Relaxed surfaces of AsY3Ge4Zn2Al2 (P2/m)

Miller indices refer to the conventional cell with roughly a = 7.2 Å, b = 4.2 Å, c = 17.2 Å, beta = 98.0°. A slab's termination, or an adsorbate's site, needn't be the most stable one. Unless it was free, the lattice is the bulk crystal's, which may come from another functional.

A (101) slab (8 Al, 4 As, 16 Ge, 12 Y and 8 Zn atoms), relaxed in r2SCAN with the first 22 atoms held:
48
Lattice="4.1465 0 0 0 19.5627 0 0 0 26.8021" pbc="T T F"
Zn 0 2.88 10.997
Ge 0 11.86 11.456
Y 2.073 13.967 11.644
Ge 2.073 4.124 11.68
Y 0 6.216 11.86
As 0 15.997 11.86
Ge 2.073 8.308 12.041
Y 2.073 18.028 12.077
Ge 0 0.572 12.264
Zn 0 9.552 12.723
Al 2.073 1.858 12.904
Zn 0 12.413 13.898
Al 2.073 4.61 14.159
Ge 2.073 13.64 14.594
Ge 0 5.911 14.795
Y 0 15.752 14.755
Y 2.073 7.999 14.985
As 2.073 17.78 14.985
Y 0 0.245 15.214
Ge 0 10.087 15.174
Ge 2.073 2.358 15.375
Al 2.073 11.387 15.81
Zn 0 8.887 8.178
Ge 2.073 10.141 8.244
Al 2.073 1.047 8.394
Ge 0 2.388 8.449
Y 0 12.189 8.64
As 2.073 14.205 8.69
Ge 0 6.473 8.765
Y 2.073 4.396 8.852
Ge 2.073 18.245 8.933
Y 0 16.165 9.038
Al 2.073 7.741 9.549
Zn 0 19.362 9.87
Al 2.073 10.549 10.783
Zn 0 3.631 16.131
Al 2.073 14.246 17.073
Zn 0 6.637 17.197
Y 2.073 17.589 17.797
Ge 0 15.499 17.869
Y 0 9.829 18.015
Ge 2.073 7.759 18.126
Y 2.073 2.004 18.19
As 0 19.546 18.151
Ge 2.073 11.837 18.353
Zn 0 13.094 18.435
Ge 0 4.045 18.679
Al 2.073 5.387 18.697

A (001) slab (4 Al, 2 As, 8 Ge, 6 Y and 4 Zn atoms), relaxed in r2SCAN with the first 8 atoms held:
24
Lattice="4.1465 0 0 0 7.194 0 0 0 30.5235" pbc="T T F"
Y 0 2.393 13.491
Y 2.073 6 13.5
Ge 2.073 1.206 15.246
Ge 0 4.793 15.237
Al 2.073 3.6 16.037
Zn 0 7.188 15.967
Al 2.073 1.145 17.805
Zn 0 4.749 17.87
Al 2.073 3.636 7.828
Zn 0 7.18 8.034
Ge 0 2.415 8.28
Ge 2.073 5.988 8.356
Y 2.073 1.2 10.156
Y 0 4.8 10.22
As 0 0.013 11.831
As 2.073 3.584 11.862
Ge 2.073 3.549 18.605
Ge 0 7.133 18.641
Y 0 2.349 20.306
Y 2.073 5.939 20.368
Ge 2.073 1.16 22.158
Ge 0 4.728 22.228
Zn 0 7.159 22.469
Al 2.073 3.51 22.699

A (102) slab (12 Al, 6 As, 24 Ge, 18 Y and 12 Zn atoms), relaxed in r2SCAN with the first 36 atoms held:
72
Lattice="4.1465 0 0 0 23.9572 0 0 0 31.6576" pbc="T T F"
Ge 0 4.099 12.752
Al 2.073 5.508 13.034
Y 2.073 2.017 13.121
Ge 0 14.044 13.079
As 0 0 13.441
Y 2.073 11.979 13.441
Al 2.073 15.465 13.354
Al 2.073 8.492 13.528
Ge 0 9.913 13.803
Al 2.073 18.449 13.849
Y 2.073 21.941 13.762
Ge 0 19.858 14.13
Ge 2.073 6.635 15.29
Zn 0 8.001 15.641
Ge 2.073 16.581 15.621
Y 0 4.553 15.685
As 2.073 2.536 15.992
Zn 0 11.069 16.029
Y 0 14.514 15.992
Zn 0 17.96 15.955
Y 0 0.518 16.299
Zn 0 21.028 16.344
Ge 2.073 12.447 16.364
Ge 2.073 22.394 16.695
Ge 0 9.171 17.855
Al 2.073 10.58 18.136
Y 2.073 7.088 18.223
Ge 0 19.115 18.181
As 0 5.072 18.543
Y 2.073 17.05 18.543
Al 2.073 20.537 18.456
Al 2.073 13.564 18.631
Y 2.073 3.055 18.864
Ge 0 14.985 18.905
Al 2.073 23.521 18.951
Ge 0 0.972 19.232
Ge 0 22.914 7.564
Al 2.073 0.184 8.118
Y 2.073 20.898 8.119
As 0 18.878 8.31
Ge 0 14.827 8.847
Y 2.073 16.95 8.79
Al 2.073 13.532 9.162
Ge 2.073 1.641 10.105
Ge 2.073 11.405 10.354
Y 0 23.44 10.598
Zn 0 2.677 10.711
Zn 0 12.757 10.933
As 2.073 21.397 10.932
Y 0 9.466 10.985
Ge 2.073 7.418 11.16
Zn 0 15.896 11.192
Y 0 19.405 11.2
Zn 0 6.19 11.363
Ge 2.073 17.299 11.616
Zn 0 12.869 20.295
Ge 2.073 11.647 20.505
Y 0 9.551 20.668
Ge 2.073 21.683 20.701
Zn 0 16.409 20.939
As 2.073 7.623 21.138
Y 0 19.606 21.08
Zn 0 23.082 21.111
Y 0 5.621 21.314
Zn 0 2.316 21.353
Ge 2.073 17.45 21.549
Ge 2.073 3.662 21.942
Al 2.073 1.535 23.116
Ge 0 0.235 23.435
Y 2.073 22.109 23.548
Al 2.073 18.878 23.551
Ge 0 20.104 24.108
